Relaxed structures from a DFT study of Mg on Si's site in SiC (P63mc); 4H polytype, on the quasi-cubic site of Si

They can include metastable forms, forms that only their symmetry keeps from distorting, and reference structures, such as a clean host or a free molecule. Many lattices were held, and may come from another functional. Learned potentials proposed many of the starting structures, and made any amorphous part.

A supercell with the defect (80 C, 1 Mg and 79 Si atoms, net moment 2 μB), relaxed in HSE06:
160
Lattice="-6.1558 10.6622 0 7.6948 -2.6655 -10.0772 -12.3116 -5.3311 0" pbc="T T T"
Si -6.152 -5.295 -10.06
Si -3.076 -5.332 -10.075
Si -4.619 -2.653 -10.074
Si 1.508 -2.674 -10.074
Mg 4.615 -2.672 -10.067
Si 3.08 0.023 -10.064
Si -10.738 2.651 -10.061
Si -7.682 2.659 -10.075
Si 1.55 2.671 -10.07
Si 0.016 5.321 -10.069
C -6.157 -5.329 -8.179
C -3.078 -5.331 -8.187
C -7.696 -2.665 -8.188
C -4.618 -2.663 -8.186
C -1.54 -2.666 -8.189
C 1.542 -2.667 -8.188
C -9.234 0.002 -8.187
C -6.156 0 -8.187
C -3.077 0.002 -8.191
C 0.002 0 -8.19
C 3.083 0.002 -8.181
C -10.772 2.665 -8.179
C -7.693 2.665 -8.186
C -4.617 2.666 -8.188
C -1.537 2.669 -8.189
C 1.542 2.669 -8.186
C -6.156 5.331 -8.191
C -3.077 5.337 -8.189
C 0.002 5.337 -8.184
C 4.624 -2.658 -8.011
Si -4.619 -6.22 -7.554
Si -6.159 -3.553 -7.555
Si -3.079 -3.555 -7.559
Si 0.003 -3.554 -7.561
Si -7.698 -0.889 -7.56
Si -4.616 -0.886 -7.56
Si -1.539 -0.888 -7.563
Si 1.543 -0.891 -7.561
Si -9.234 1.778 -7.553
Si -6.156 1.777 -7.558
Si -3.077 1.778 -7.563
Si 0.001 1.778 -7.562
Si 3.078 1.777 -7.553
Si -7.694 4.443 -7.558
Si -4.614 4.447 -7.562
Si -1.54 4.45 -7.561
Si 1.536 4.447 -7.554
Si 4.618 -0.902 -7.526
Si -3.063 7.118 -7.535
Si -0.014 7.119 -7.528
C -9.238 -3.553 -5.659
C -6.16 -3.552 -5.664
C -3.08 -3.555 -5.666
C -10.774 -0.89 -5.66
C -7.701 -0.891 -5.668
C -4.617 -0.887 -5.665
C -1.54 -0.888 -5.668
C 1.544 -0.892 -5.666
C -9.231 1.777 -5.659
C -6.157 1.776 -5.665
C -3.078 1.778 -5.668
C -0.001 1.777 -5.667
C -10.775 4.442 -5.657
C -7.696 4.443 -5.663
C -4.619 4.445 -5.669
C -1.54 4.45 -5.666
C -6.156 7.106 -5.669
C -7.695 -6.198 -5.631
C -12.294 1.768 -5.632
C -3.094 7.1 -5.637
Si -4.622 -2.667 -5.05
Si -1.535 -2.668 -5.053
Si -6.162 -0.003 -5.052
Si 0.007 -0.003 -5.054
Si -4.616 2.672 -5.054
Si -1.539 2.675 -5.054
Si -9.232 -5.327 -5.03
Si -6.157 -5.326 -5.029
Si -7.698 -2.666 -5.041
Si -12.309 0.001 -5.031
Si -9.236 0 -5.04
Si -3.076 0.002 -5.046
Si -10.769 2.664 -5.029
Si -7.693 2.666 -5.04
Si 1.537 2.667 -5.04
Si -9.235 5.332 -5.04
Si -6.155 5.332 -5.045
Si -3.081 5.333 -5.034
Si -4.618 7.994 -5.034
Si -1.538 7.998 -5.048
C -7.699 -2.669 -3.15
C -4.628 -2.672 -3.17
C -9.238 -0.003 -3.151
C -6.168 -0.009 -3.172
C 0.01 -0.008 -3.169
C -4.615 2.677 -3.171
C -1.539 2.677 -3.169
C -6.154 5.331 -3.154
C -7.684 7.991 -3.171
C -9.236 -5.331 -3.143
C -10.776 -2.668 -3.148
C -12.313 -0.003 -3.143
C -3.079 -0.002 -3.135
C -13.85 2.664 -3.148
C -10.768 2.668 -3.14
C -7.693 2.665 -3.149
C -12.309 5.33 -3.142
C -9.232 5.332 -3.149
C -3.078 5.328 -3.144
C -4.618 7.997 -3.145
Si -4.646 0.902 -2.553
Si -1.514 0.901 -2.561
Si -10.77 -4.445 -2.521
Si -7.694 -4.445 -2.519
Si -12.311 -1.775 -2.521
Si -9.236 -1.779 -2.521
Si -6.157 -1.779 -2.53
Si -3.078 -1.81 -2.547
Si -13.85 0.89 -2.52
Si -10.774 0.889 -2.52
Si -7.699 0.886 -2.524
Si -15.387 3.552 -2.52
Si -12.312 3.552 -2.519
Si -9.231 3.555 -2.518
Si -6.154 3.555 -2.527
Si -3.077 3.554 -2.527
Si -10.773 6.218 -2.52
Si -7.691 6.219 -2.527
Si -4.615 6.219 -2.521
Si -6.154 8.884 -2.527
C -4.808 0.999 -0.715
C -1.328 1.01 -0.714
C -9.231 8.674 -0.714
C -10.749 -4.441 -0.624
C -12.299 -1.76 -0.623
C -9.235 -1.778 -0.624
C -6.158 -1.781 -0.631
C -13.851 0.89 -0.622
C -10.775 0.891 -0.623
C -7.721 0.887 -0.627
C -12.313 3.547 -0.622
C -15.386 3.553 -0.621
C -9.232 3.554 -0.622
C -6.165 3.567 -0.628
C -3.076 3.559 -0.626
C -13.846 6.218 -0.623
C -10.783 6.199 -0.624
C -7.686 6.202 -0.629
C -4.614 6.221 -0.623
C -6.151 8.883 -0.627
Si -7.698 -2.669 -0.003
Si -15.389 0.005 0
Si -9.249 -0.005 0
Si -16.924 2.664 0
Si -13.851 2.663 0
Si -10.774 2.667 -0.002
Si -7.698 2.663 -0.001
Si -12.318 5.319 0.001
Si -9.235 5.329 -0.001
Si -10.787 7.975 0.001
